Relaxed structures: Pm-3m Rb3AuO(100) on I4mm BaSrTi2O6(110) [perovskite (100)]

2 cells of Rb3AuO(100) on 2 of BaSrTi2O6(110), with [001] along [1-11]; the film is strained by +2.6% and +2.1% in the plane and −0.7% along its normal. The learned potential PET-MAD placed the film on the substrate, for up to three pairs of terminations. DFT then relaxed up to 6 Å on each side of the interface, with the rest of the substrate held and the rest of the film rigid, and the same atoms of each slab alone.

The interface (10 Au, 10 Ba, 70 O, 30 Rb, 10 Sr and 20 Ti atoms), relaxed in r2SCAN+rVV10:
150
Lattice="5.5915 0 0 -0.0577 11.1829 0 0 0 60.48" pbc="T T F"
O 2.719 0.034 7.194
Ba 2.768 2.816 7.184
O 5.54 2.867 7.194
O 2.69 5.625 7.194
Ba 2.739 8.408 7.184
O 5.511 8.458 7.194
Sr 0 0.008 7.469
Sr -0.028 5.6 7.469
Ti 2.793 0.007 9.091
O 4.146 1.434 9.103
O 1.347 1.451 9.119
Ti -0.013 2.805 9.091
O 1.335 4.23 9.135
O 4.117 4.235 9.116
Ti 2.765 5.598 9.091
O 1.318 7.042 9.119
O 4.118 7.025 9.103
Ti -0.042 8.396 9.091
O 1.307 9.822 9.135
O 4.088 9.827 9.116
Ba 5.572 0.024 11.148
O 2.752 0.059 11.121
Sr 2.778 2.807 11.144
O 5.513 2.838 11.121
Ba 5.543 5.615 11.148
O 2.723 5.651 11.121
Sr 2.749 8.399 11.144
O 5.485 8.43 11.121
O 1.331 1.457 13.077
O 4.134 1.45 13.072
Ti -0.013 2.795 13.077
O 1.324 4.246 13.082
O 4.112 4.253 13.077
Ti 2.768 5.59 13.077
O 1.302 7.048 13.077
O 4.105 7.042 13.072
Ti -0.042 8.386 13.077
O 1.295 9.837 13.082
O 4.084 9.844 13.077
Ti 2.739 11.182 13.077
O 2.739 0.049 15.049
Sr 5.584 0.007 15.049
Ba 2.758 2.819 15.049
O 5.528 2.852 15.049
O 2.711 5.64 15.049
Sr 5.556 5.599 15.049
Ba 2.729 8.411 15.049
O 5.499 8.443 15.049
O 1.331 1.457 17.021
O 4.134 1.45 17.026
Ti -0.013 2.795 17.021
O 1.324 4.246 17.016
O 4.112 4.253 17.021
Ti 2.768 5.59 17.021
O 1.302 7.048 17.021
O 4.105 7.042 17.026
Ti -0.042 8.386 17.021
O 1.295 9.837 17.016
O 4.084 9.844 17.021
Ti 2.739 11.182 17.021
Ba 5.568 0.024 18.993
O 2.747 0.056 18.993
Sr 2.774 2.803 18.993
O 5.521 2.845 18.993
O 2.718 5.647 18.993
Ba 5.539 5.615 18.993
Sr 2.745 8.394 18.993
O 5.492 8.436 18.993
O 4.11 1.467 20.937
Ti 0.002 2.795 20.916
Ti 2.788 5.607 20.924
Ti 2.756 11.168 20.916
O 1.312 1.472 20.957
O 1.298 4.238 20.976
O 4.082 4.249 20.956
O 1.309 7.042 20.973
O 4.079 7.03 20.966
Ti -0.016 8.378 21.045
O 1.304 9.857 20.981
O 4.065 9.862 20.97
O 2.754 0.103 22.941
O 5.513 2.827 22.947
O 2.71 5.617 22.95
O 5.5 8.449 22.902
Ba 2.744 2.825 22.961
Ba 2.728 8.413 23.038
Sr 5.521 11.101 23.044
Sr 5.541 5.683 23.088
Ti 2.771 0.034 24.762
Ti 5.541 2.807 24.757
Ti 2.737 5.531 24.775
O 1.307 4.279 24.928
O 4.131 4.287 24.918
O 1.295 1.504 24.991
O 4.156 1.515 25.036
O 1.342 7.019 24.954
O 4.085 7.017 24.955
O 1.35 9.952 24.959
O 4.065 9.961 24.951
Ti 5.523 8.274 25.19
O 5.509 8.507 26.91
Rb 5.558 0.023 27.028
Rb 2.718 8.364 27.062
Rb 5.513 3.113 28.994
Rb 5.519 7.294 29.235
Au 2.757 0.05 29.271
Au 2.722 5.382 29.688
Rb 5.492 11.023 31.489
O 5.528 2.701 31.584
Rb 2.732 2.553 31.746
O 5.506 8.221 31.706
Rb 2.71 8.398 31.721
Rb 5.514 5.406 32.112
Rb 5.526 2.625 34.401
Au 2.716 5.42 34.401
Rb 5.497 8.216 34.401
Au 2.687 11.012 34.401
Rb 2.73 2.625 37.115
O 5.526 2.625 37.115
Rb 5.511 5.42 37.115
Rb 2.701 8.216 37.115
O 5.497 8.216 37.115
Rb 5.483 11.012 37.115
Rb 5.526 2.625 39.828
Au 2.716 5.42 39.828
Rb 5.497 8.216 39.828
Au 2.687 11.012 39.828
Rb 2.73 2.625 42.542
O 5.526 2.625 42.542
Rb 5.511 5.42 42.542
Rb 2.701 8.216 42.542
O 5.497 8.216 42.542
Rb 5.483 11.012 42.542
Rb 5.526 2.625 45.255
Au 2.716 5.42 45.255
Rb 5.497 8.216 45.255
Au 2.687 11.012 45.255
Rb 5.49 11.031 47.642
Rb 2.706 8.174 47.84
O 5.529 2.628 47.99
O 5.498 8.254 48.021
Rb 2.738 2.771 48.057
Rb 5.521 5.4 48.12
Au 2.673 10.88 50.209
Au 2.71 5.764 50.537
Rb 5.522 1.771 50.596
Rb 5.485 8.519 50.551
Rb 5.518 5.234 52.726
O 5.504 2.817 52.974
Rb 2.732 2.15 53.273

The strained slab of Pm-3m Rb3AuO(100) alone (10 Au, 10 O and 30 Rb atoms), relaxed in r2SCAN+rVV10:
50
Lattice="5.5915 0 0 -0.0577 11.1829 0 0 0 40.32" pbc="T T F"
Rb 2.695 7.79 6.711
O 5.474 8.431 7.039
Rb 5.483 10.838 7.275
Rb 5.493 7.363 9.38
Au 2.74 0.211 9.464
Rb 5.51 2.94 9.46
Au 2.703 5.286 9.817
Rb 2.699 8.374 11.887
Rb 5.483 11.002 11.853
O 5.52 2.678 11.993
O 5.494 8.236 12.014
Rb 2.725 2.594 12.146
Rb 5.512 5.458 12.345
Rb 5.521 2.639 14.734
Au 2.711 5.435 14.734
Rb 5.492 8.231 14.734
Au 2.682 11.027 14.734
Rb 2.725 2.639 17.448
O 5.521 2.639 17.448
Rb 5.506 5.435 17.448
Rb 2.696 8.231 17.448
O 5.492 8.231 17.448
Rb 5.477 11.027 17.448
Rb 5.521 2.639 20.161
Au 2.711 5.435 20.161
Rb 5.492 8.231 20.161
Au 2.682 11.027 20.161
Rb 2.725 2.639 22.874
O 5.521 2.639 22.874
Rb 5.506 5.435 22.874
Rb 2.696 8.231 22.874
O 5.492 8.231 22.874
Rb 5.477 11.027 22.874
Rb 5.521 2.639 25.588
Au 2.711 5.435 25.588
Rb 5.492 8.231 25.588
Au 2.682 11.027 25.588
Rb 5.485 11.045 27.975
Rb 2.7 8.188 28.173
O 5.524 2.643 28.323
Rb 2.732 2.786 28.39
O 5.492 8.268 28.353
Rb 5.515 5.414 28.453
Au 2.667 10.895 30.542
Rb 5.517 1.785 30.929
Au 2.705 5.779 30.869
Rb 5.479 8.534 30.884
Rb 5.513 5.249 33.059
O 5.499 2.832 33.307
Rb 2.727 2.164 33.606

The interface (10 Au, 10 Ba, 70 O, 30 Rb, 10 Sr and 20 Ti atoms), relaxed in r2SCAN+rVV10:
150
Lattice="5.5915 0 0 -0.0577 11.1829 0 0 0 60.48" pbc="T T F"
O 4.052 1.434 7.015
O 1.283 1.476 7.021
O 1.266 4.208 7.009
O 4.03 4.243 7.027
O 4.023 7.026 7.015
O 1.254 7.067 7.021
O 1.237 9.8 7.009
O 4.001 9.834 7.027
Ti 2.86 0.03 7.127
Ti 0.057 2.826 7.125
Ti 2.831 5.622 7.127
Ti 0.028 8.417 7.125
Sr 2.8 2.828 8.849
Sr 2.772 8.42 8.849
Ba 5.584 0.033 8.928
Ba 5.555 5.625 8.928
O 2.732 0.042 8.986
O 5.501 2.837 8.984
O 2.703 5.633 8.986
O 5.472 8.428 8.984
Ti 2.846 0.019 10.978
O 1.296 1.448 10.969
O 4.104 1.436 10.952
Ti 0.034 2.813 10.978
O 1.292 4.233 10.967
O 4.089 4.256 10.958
Ti 2.817 5.61 10.978
O 1.267 7.039 10.969
O 4.075 7.027 10.952
Ti 0.005 8.404 10.978
O 1.263 9.825 10.967
O 4.06 9.847 10.958
O 2.739 0.049 12.923
Sr 5.584 0.007 12.923
Ba 2.758 2.819 12.923
O 5.528 2.852 12.923
O 2.711 5.64 12.923
Sr 5.556 5.599 12.923
Ba 2.729 8.411 12.923
O 5.499 8.443 12.923
O 1.331 1.457 14.895
O 4.134 1.45 14.9
Ti -0.013 2.795 14.895
O 1.324 4.246 14.89
O 4.112 4.253 14.895
Ti 2.768 5.59 14.895
O 1.302 7.048 14.895
O 4.105 7.042 14.9
Ti -0.042 8.386 14.895
O 1.295 9.837 14.89
O 4.084 9.844 14.895
Ti 2.739 11.182 14.895
Ba 5.568 0.024 16.867
O 2.747 0.056 16.867
Sr 2.774 2.803 16.867
O 5.521 2.845 16.867
O 2.718 5.647 16.867
Ba 5.539 5.615 16.867
Sr 2.745 8.394 16.867
O 5.492 8.436 16.867
O 1.331 1.457 18.839
O 4.134 1.45 18.834
Ti -0.013 2.795 18.839
O 1.324 4.246 18.844
O 4.112 4.253 18.839
Ti 2.768 5.59 18.839
O 1.302 7.048 18.839
O 4.105 7.042 18.834
Ti -0.042 8.386 18.839
O 1.295 9.837 18.844
O 4.084 9.844 18.839
Ti 2.739 11.182 18.839
Sr 5.574 0.029 20.772
O 2.745 0.056 20.805
Ba 2.754 2.83 20.802
O 5.533 2.829 20.815
O 2.714 5.63 20.794
Sr 5.546 5.612 20.777
Ba 2.724 8.413 20.76
O 5.503 8.432 20.78
O 4.117 9.831 22.746
Ti 2.769 0.06 22.813
O 1.346 1.418 22.84
O 4.144 1.42 22.84
O 1.326 4.247 22.81
O 4.144 4.254 22.809
Ti 2.744 5.611 22.829
O 1.304 7.028 22.764
O 4.126 7.027 22.757
Ti 5.521 8.427 22.782
O 1.294 9.822 22.75
Ti 5.551 2.853 22.855
Sr 2.725 8.415 24.387
Sr 2.749 2.863 24.688
O 5.532 2.856 24.74
O 2.726 5.733 24.714
Ba 5.53 5.703 24.716
O 5.494 8.439 24.716
O 2.7 11.041 24.738
Ba 5.501 11.174 24.661
O 2.742 2.534 27.05
Rb 2.754 0.07 27.407
Rb 5.54 2.859 27.388
Rb 2.743 3.885 29.253
Rb 2.739 8.094 29.272
Au 5.495 10.883 29.405
Au 5.537 5.842 29.708
Rb 2.762 0.121 31.683
Rb 5.547 2.743 31.776
O 2.751 2.914 31.825
O 2.726 8.436 31.81
Rb 5.522 8.524 31.995
Rb 2.741 5.678 32.233
Au 5.564 0.106 34.56
Rb 2.754 2.902 34.56
Au 5.535 5.698 34.56
Rb 2.725 8.493 34.56
Rb 2.769 0.106 37.274
O 2.754 2.902 37.274
Rb 5.55 2.902 37.274
Rb 2.74 5.698 37.274
O 2.725 8.493 37.274
Rb 5.521 8.493 37.274
Au 5.564 0.106 39.987
Rb 2.754 2.902 39.987
Au 5.535 5.698 39.987
Rb 2.725 8.493 39.987
Rb 2.769 0.106 42.7
O 2.754 2.902 42.7
Rb 5.55 2.902 42.7
Rb 2.74 5.698 42.7
O 2.725 8.493 42.7
Rb 5.521 8.493 42.7
Au 5.564 0.106 45.414
Rb 2.754 2.902 45.414
Au 5.535 5.698 45.414
Rb 2.725 8.493 45.414
Rb 2.761 0.087 47.801
Rb 5.546 2.944 47.999
O 2.723 8.49 48.149
O 2.754 2.865 48.179
Rb 5.514 8.347 48.216
Rb 2.731 5.719 48.279
Au 5.579 0.238 50.367
Rb 2.767 2.599 50.71
Au 5.541 5.354 50.695
Rb 2.729 9.347 50.755
Rb 2.733 5.884 52.885
O 2.747 8.301 53.133
Rb 5.519 8.969 53.432

The interface (10 Au, 10 Ba, 70 O, 30 Rb, 10 Sr and 20 Ti atoms), relaxed in r2SCAN+rVV10:
150
Lattice="5.5915 0 0 -0.0577 11.1829 0 0 0 60.48" pbc="T T F"
O 1.266 4.208 6.549
O 1.237 9.8 6.549
O 4.052 1.434 6.555
O 1.283 1.476 6.562
O 4.03 4.243 6.567
O 4.023 7.026 6.555
O 1.254 7.067 6.562
O 4.001 9.834 6.567
Ti 2.86 0.03 6.668
Ti 0.057 2.826 6.665
Ti 2.831 5.622 6.668
Ti 0.028 8.417 6.665
Sr 2.8 2.828 8.389
Sr 2.772 8.42 8.389
O 2.732 0.042 8.526
Ba 5.584 0.033 8.468
O 5.501 2.837 8.525
O 2.703 5.633 8.526
Ba 5.555 5.625 8.468
O 5.472 8.428 8.525
Ti 2.846 0.019 10.519
O 1.296 1.448 10.51
O 4.104 1.436 10.492
Ti 0.034 2.813 10.518
O 1.292 4.233 10.507
O 4.089 4.256 10.498
Ti 2.817 5.61 10.519
O 1.267 7.039 10.51
O 4.075 7.027 10.492
Ti 0.005 8.404 10.518
O 1.263 9.825 10.507
O 4.06 9.847 10.498
O 2.739 0.049 12.464
Sr 5.584 0.007 12.464
Ba 2.758 2.819 12.464
O 5.528 2.852 12.464
O 2.711 5.64 12.464
Sr 5.556 5.599 12.464
Ba 2.729 8.411 12.464
O 5.499 8.443 12.464
O 1.331 1.457 14.436
O 4.134 1.45 14.441
Ti -0.013 2.795 14.436
O 1.324 4.246 14.431
O 4.112 4.253 14.436
Ti 2.768 5.59 14.436
O 1.302 7.048 14.436
O 4.105 7.042 14.441
Ti -0.042 8.386 14.436
O 1.295 9.837 14.431
O 4.084 9.844 14.436
Ti 2.739 11.182 14.436
Ba 5.568 0.024 16.407
O 2.747 0.056 16.407
Sr 2.774 2.803 16.407
O 5.521 2.845 16.407
O 2.718 5.647 16.407
Ba 5.539 5.615 16.407
Sr 2.745 8.394 16.407
O 5.492 8.436 16.407
O 1.331 1.457 18.379
O 4.134 1.45 18.374
Ti -0.013 2.795 18.379
O 1.324 4.246 18.384
O 4.112 4.253 18.379
Ti 2.768 5.59 18.379
O 1.302 7.048 18.379
O 4.105 7.042 18.374
Ti -0.042 8.386 18.379
O 1.295 9.837 18.384
O 4.084 9.844 18.379
Ti 2.739 11.182 18.379
O 2.748 0.043 20.344
Sr 5.57 0.037 20.312
Ba 2.751 2.833 20.307
O 5.532 2.823 20.334
O 2.719 5.649 20.342
Sr 5.541 5.629 20.318
Ba 2.721 8.422 20.319
O 5.504 8.413 20.355
O 1.356 1.431 22.341
O 4.142 1.436 22.342
Ti 5.537 2.896 22.349
O 1.33 4.232 22.299
O 4.15 4.239 22.303
O 1.301 9.825 22.331
O 4.115 9.832 22.329
Ti 2.757 0.07 22.363
Ti 2.727 5.662 22.374
O 1.321 7.024 22.385
O 4.113 7.031 22.382
Ti 5.504 8.458 22.375
Sr 2.741 2.885 24.004
Sr 2.702 8.466 24.029
Ba 5.553 0.123 24.213
O 2.729 5.497 24.25
O 2.758 0.005 24.282
O 5.542 2.856 24.253
Ba 5.524 5.645 24.341
O 5.502 8.469 24.296
Au 2.585 7.009 27.091
Rb 5.376 9.049 27.06
Rb 2.594 3.956 28.978
Rb 5.388 6.493 29.498
O 5.39 3.824 29.623
O 5.377 9.558 29.608
Rb 2.577 9.309 29.859
Rb 5.419 1.123 29.992
Rb 5.34 3.946 32.3
Au 2.572 6.628 32.345
Rb 5.364 9.275 32.334
Au 2.619 0.916 32.427
Rb 5.4 0.998 35.023
Rb 2.59 3.794 35.023
O 5.386 3.794 35.023
Rb 5.371 6.589 35.023
Rb 2.561 9.385 35.023
O 5.357 9.385 35.023
Au 2.604 0.998 37.736
Rb 5.386 3.794 37.736
Au 2.575 6.589 37.736
Rb 5.357 9.385 37.736
Rb 5.4 0.998 40.45
Rb 2.59 3.794 40.45
O 5.386 3.794 40.45
Rb 5.371 6.589 40.45
Rb 2.561 9.385 40.45
O 5.357 9.385 40.45
Au 2.604 0.998 43.163
Rb 5.386 3.794 43.163
Au 2.575 6.589 43.163
Rb 5.357 9.385 43.163
Rb 5.4 0.998 45.876
Rb 2.59 3.794 45.876
O 5.386 3.794 45.876
Rb 5.371 6.589 45.876
Rb 2.561 9.385 45.876
O 5.357 9.385 45.876
Au 2.589 6.5 48.459
Au 2.623 1.052 48.578
Rb 5.401 3.673 48.567
Rb 5.381 9.575 48.584
Rb 5.374 6.705 50.773
Rb 2.601 3.759 50.996
O 5.37 9.376 51.252
Rb 5.416 0.89 51.435
O 5.405 4.013 51.376
Rb 2.567 9.525 51.903
Au 2.624 1.58 53.655
Rb 5.41 3.632 53.895

The strained slab of Pm-3m Rb3AuO(100) alone (10 Au, 10 O and 30 Rb atoms), relaxed in r2SCAN+rVV10:
50
Lattice="5.5915 0 0 -0.0577 11.1829 0 0 0 40.32" pbc="T T F"
Rb 5.365 9.172 6.733
Au 2.574 7.132 7.03
Rb 2.588 3.942 8.752
Rb 5.379 6.467 9.137
O 5.365 9.593 9.239
O 5.379 3.797 9.382
Rb 2.567 9.35 9.626
Rb 5.409 1.138 9.829
Rb 5.34 4.049 12.027
Rb 5.362 9.268 12.034
Au 2.564 6.667 12.082
Au 2.613 0.897 12.179
Rb 5.408 1 14.736
Rb 2.598 3.796 14.736
O 5.393 3.796 14.736
Rb 5.379 6.591 14.736
Rb 2.569 9.387 14.736
O 5.365 9.387 14.736
Au 2.612 1 17.45
Rb 5.393 3.796 17.45
Au 2.583 6.591 17.45
Rb 5.365 9.387 17.45
Rb 5.408 1 20.163
Rb 2.598 3.796 20.163
O 5.393 3.796 20.163
Rb 5.379 6.591 20.163
Rb 2.569 9.387 20.163
O 5.365 9.387 20.163
Au 2.612 1 22.876
Rb 5.393 3.796 22.876
Au 2.583 6.591 22.876
Rb 5.365 9.387 22.876
Rb 5.408 1 25.59
Rb 2.598 3.796 25.59
O 5.393 3.796 25.59
Rb 5.379 6.591 25.59
Rb 2.569 9.387 25.59
O 5.365 9.387 25.59
Au 2.596 6.502 28.172
Au 2.631 1.054 28.292
Rb 5.409 3.675 28.28
Rb 5.388 9.577 28.297
Rb 5.382 6.707 30.487
Rb 2.609 3.761 30.71
O 5.378 9.378 30.965
Rb 5.424 0.892 31.148
O 5.413 4.015 31.089
Rb 2.574 9.527 31.617
Au 2.631 1.582 33.369
Rb 5.418 3.634 33.608
